Relaxed point defects in FeAl6Ga2 (I4/mmm)

Each is one defect in a periodic cell, named by the atoms that it adds and removes. Nearby atoms may have rearranged, and its site needn't be the most stable one. Unless it was free, the lattice is the bulk crystal's, which may come from another functional.

One Fe vacancy (Al60Fe9Ga20, net moment 1.5 μB), relaxed in r2SCAN:
89
Lattice="-8.5935 -2.8638 0 -2.8654 8.594 0 -15.7565 12.8921 -16.8891" pbc="T T T"
Fe -18.609 15.741 -16.881
Fe -24.343 18.625 -16.88
Fe -21.471 18.633 -16.879
Fe -18.62 18.612 -16.877
Al -22.952 11.466 -15.521
Al -20.057 11.491 -15.489
Al -17.153 11.528 -15.536
Al -20.066 14.342 -15.497
Al -17.159 14.318 -15.522
Al -22.924 14.354 -15.5
Al -22.915 17.209 -15.495
Al -20.056 17.202 -15.491
Al -17.183 17.211 -15.491
Al -25.82 17.252 -15.532
Al -21.492 10.159 -13.524
Al -18.61 10.166 -13.525
Al -15.758 10.169 -13.533
Al -21.505 13.014 -13.513
Al -18.625 13.022 -13.516
Al -15.762 13.031 -13.486
Al -21.493 15.884 -13.501
Al -18.619 15.87 -13.515
Al -15.76 15.897 -13.5
Al -15.769 18.765 -13.515
Al -20.044 8.847 -11.553
Al -17.18 8.83 -11.556
Al -20.054 11.697 -11.552
Al -17.189 11.691 -11.557
Al -14.318 11.692 -11.558
Al -14.331 8.833 -11.55
Al -11.467 8.839 -11.54
Al -20.058 14.557 -11.543
Al -17.189 14.558 -11.548
Al -14.324 14.562 -11.546
Ga -12.89 7.586 -9.552
Ga -15.748 10.447 -9.567
Ga -12.885 10.439 -9.565
Ga -18.609 10.453 -9.56
Ga -10.02 10.458 -9.563
Ga -18.611 13.316 -9.561
Ga -15.748 13.31 -9.552
Ga -12.876 13.303 -9.567
Ga -15.752 7.581 -9.549
Ga -10.02 7.579 -9.55
Ga -14.34 5.319 -7.322
Ga -11.467 5.313 -7.337
Ga -8.605 5.307 -7.328
Ga -17.196 8.164 -7.326
Ga -14.33 8.183 -7.324
Ga -11.467 8.176 -7.322
Ga -8.606 8.169 -7.329
Ga -17.195 11.043 -7.339
Ga -14.325 11.036 -7.337
Ga -11.463 11.041 -7.34
Al -12.891 4.061 -5.343
Al -10.026 4.064 -5.341
Al -7.157 4.065 -5.346
Al -12.898 6.931 -5.331
Al -10.026 6.931 -5.332
Al -7.162 6.925 -5.337
Al -15.748 9.783 -5.349
Al -12.884 9.789 -5.34
Al -10.035 9.792 -5.333
Al -7.171 9.776 -5.336
Al -11.447 -0.143 -3.374
Al -11.456 2.725 -3.389
Al -5.722 2.738 -3.388
Al -8.597 2.752 -3.374
Al -11.453 5.592 -3.403
Al -8.59 5.6 -3.373
Al -5.71 5.609 -3.376
Al -11.457 8.454 -3.356
Al -8.605 8.456 -3.364
Al -5.723 8.464 -3.365
Al -10.032 1.411 -1.398
Al -7.159 1.421 -1.399
Al -4.3 1.413 -1.394
Al -1.396 1.37 -1.357
Al -10.056 4.305 -1.367
Al -7.15 4.28 -1.392
Al -4.291 4.268 -1.389
Al -10.062 7.095 -1.353
Al -7.159 7.132 -1.4
Al -4.263 7.157 -1.368
Fe -8.595 0.01 -0.012
Fe -5.744 -0.011 -0.01
Fe -2.872 -0.002 -0.009
Fe -8.606 2.881 -0.008
Fe -5.729 2.865 0

One Ga vacancy (Al60Fe10Ga19), relaxed in r2SCAN:
89
Lattice="-8.5935 -2.8638 0 -2.8654 8.594 0 -15.7565 12.8921 -16.8891" pbc="T T T"
Fe -18.622 12.893 -16.88
Fe -15.757 12.892 -16.862
Fe -24.349 18.622 -16.881
Fe -18.622 18.621 -16.88
Al -22.915 11.468 -15.484
Al -20.056 11.46 -15.484
Al -17.195 11.453 -15.479
Al -22.918 14.323 -15.486
Al -20.055 14.328 -15.484
Al -17.192 14.333 -15.485
Al -25.778 17.183 -15.481
Al -22.919 17.187 -15.482
Al -20.056 17.185 -15.484
Al -17.188 17.186 -15.488
Al -21.475 10.032 -13.478
Al -18.612 10.029 -13.469
Al -15.758 10.02 -13.482
Al -21.49 12.899 -13.468
Al -18.626 12.9 -13.479
Al -15.756 12.9 -13.484
Al -21.482 15.76 -13.461
Al -18.617 15.76 -13.474
Al -15.75 15.774 -13.481
Al -15.752 18.626 -13.473
Al -20.074 8.591 -11.493
Al -17.194 8.628 -11.496
Al -14.315 8.606 -11.5
Al -11.442 8.58 -11.492
Al -20.047 11.467 -11.5
Al -17.181 11.489 -11.502
Al -14.338 11.47 -11.507
Al -17.16 14.339 -11.505
Al -14.322 14.313 -11.501
Al -20.018 14.352 -11.493
Ga -12.832 6.986 -9.493
Ga -9.892 7.166 -9.483
Ga -15.729 7.296 -9.477
Ga -12.88 9.925 -9.481
Ga -10.006 10.041 -9.484
Ga -18.712 10.051 -9.48
Ga -15.777 10.229 -9.495
Ga -13.077 12.863 -9.489
Ga -18.407 12.953 -9.494
Ga -14.313 5.71 -7.441
Ga -11.499 5.683 -7.449
Ga -8.615 5.711 -7.412
Ga -17.207 8.589 -7.407
Ga -14.341 8.587 -7.395
Ga -11.479 8.563 -7.403
Ga -8.593 8.586 -7.405
Ga -11.498 11.428 -7.409
Ga -17.192 11.476 -7.449
Ga -14.374 11.46 -7.447
Al -12.899 4.288 -5.404
Al -10.033 4.29 -5.384
Al -7.151 4.297 -5.391
Al -10.051 7.144 -5.393
Al -7.171 7.148 -5.384
Al -12.9 7.153 -5.378
Al -15.756 10.021 -5.38
Al -12.909 10.032 -5.384
Al -10.034 10.017 -5.387
Al -7.16 10.004 -5.386
Al -11.46 -0.002 -3.412
Al -11.465 2.867 -3.408
Al -8.595 2.865 -3.418
Al -5.731 2.86 -3.42
Al -11.463 5.72 -3.415
Al -8.598 5.726 -3.417
Al -5.731 5.732 -3.411
Al -11.461 8.589 -3.416
Al -8.598 8.587 -3.418
Al -5.728 8.588 -3.412
Al -10.027 1.44 -1.405
Al -7.158 1.435 -1.407
Al -4.294 1.432 -1.405
Al -1.429 1.428 -1.399
Al -10.03 4.304 -1.395
Al -7.161 4.299 -1.404
Al -4.296 4.301 -1.402
Al -10.028 7.154 -1.399
Al -7.159 7.162 -1.401
Al -4.292 7.167 -1.393
Fe -8.592 0.003 -0.007
Fe -5.728 0.001 -0.005
Fe -8.591 2.865 0
Fe -5.73 2.865 0.001
Fe -2.865 2.866 -0.004
Fe -5.731 5.728 0.001

One Al vacancy (Al59Fe10Ga20), relaxed in r2SCAN:
89
Lattice="-8.5935 -2.8638 0 -2.8654 8.594 0 -15.7565 12.8921 -16.8891" pbc="T T T"
Fe -24.348 12.895 -16.877
Fe -21.485 12.893 -16.883
Fe -24.349 18.624 -16.887
Al -22.9 11.456 -15.499
Al -20.021 11.459 -15.51
Al -17.171 11.456 -15.512
Al -22.896 14.329 -15.494
Al -20.025 14.319 -15.505
Al -17.174 14.318 -15.504
Al -25.768 17.186 -15.505
Al -22.888 17.195 -15.508
Al -20.036 17.198 -15.508
Al -17.176 17.196 -15.502
Al -21.358 10.032 -13.515
Al -18.489 10.036 -13.496
Al -15.638 10.033 -13.495
Al -21.358 12.896 -13.512
Al -18.494 12.896 -13.5
Al -15.639 12.893 -13.507
Al -21.361 15.769 -13.5
Al -18.5 15.768 -13.503
Al -15.638 15.762 -13.508
Al -15.637 18.626 -13.503
Al -19.811 8.613 -11.536
Al -16.938 8.618 -11.515
Al -14.091 8.602 -11.526
Al -19.819 11.471 -11.539
Al -16.947 11.479 -11.521
Al -14.086 11.47 -11.544
Al -19.821 14.336 -11.543
Al -16.955 14.335 -11.534
Al -14.09 14.334 -11.55
Al -14.096 17.195 -11.541
Ga -18.219 7.179 -9.558
Ga -9.639 7.175 -9.561
Ga -12.49 10.03 -9.56
Ga -12.496 12.903 -9.555
Ga -12.479 7.14 -9.523
Ga -15.351 7.151 -9.529
Ga -18.216 10.063 -9.527
Ga -15.332 10.058 -9.518
Ga -18.235 12.905 -9.546
Ga -15.34 12.903 -9.547
Ga -14.684 5.697 -7.283
Ga -8.997 5.72 -7.341
Ga -14.719 8.591 -7.331
Ga -11.844 8.55 -7.338
Ga -8.966 8.599 -7.348
Ga -11.888 11.415 -7.344
Ga -17.565 11.494 -7.279
Ga -9.01 11.469 -7.333
Ga -11.967 5.629 -7.204
Ga -14.838 11.519 -7.215
Al -10.318 4.277 -5.383
Al -7.432 4.295 -5.359
Al -10.268 7.143 -5.375
Al -13.158 10 -5.37
Al -10.276 10.014 -5.362
Al -7.405 10.028 -5.356
Al -13.158 1.428 -5.336
Al -13.14 7.143 -5.339
Al -7.374 7.16 -5.328
Al -11.584 -0.004 -3.389
Al -11.595 2.865 -3.411
Al -8.727 2.856 -3.396
Al -5.86 2.855 -3.389
Al -11.59 5.714 -3.418
Al -8.728 5.725 -3.389
Al -5.84 5.751 -3.416
Al -11.582 8.591 -3.399
Al -8.727 8.595 -3.395
Al -5.837 8.567 -3.415
Al -10.039 1.432 -1.397
Al -7.181 1.429 -1.389
Al -4.314 1.425 -1.405
Al -1.443 1.445 -1.396
Al -10.033 4.302 -1.399
Al -7.177 4.304 -1.407
Al -4.311 4.288 -1.403
Al -10.049 7.167 -1.392
Al -7.195 7.164 -1.402
Al -4.307 7.166 -1.414
Fe -2.86 -0.002 -0.031
Fe -8.588 2.868 -0.004
Fe -5.725 2.862 -0.008
Fe -2.864 2.865 -0.001
Fe -11.459 5.729 -0.012
Fe -5.724 5.733 -0.035
Fe -2.864 5.731 -0.025
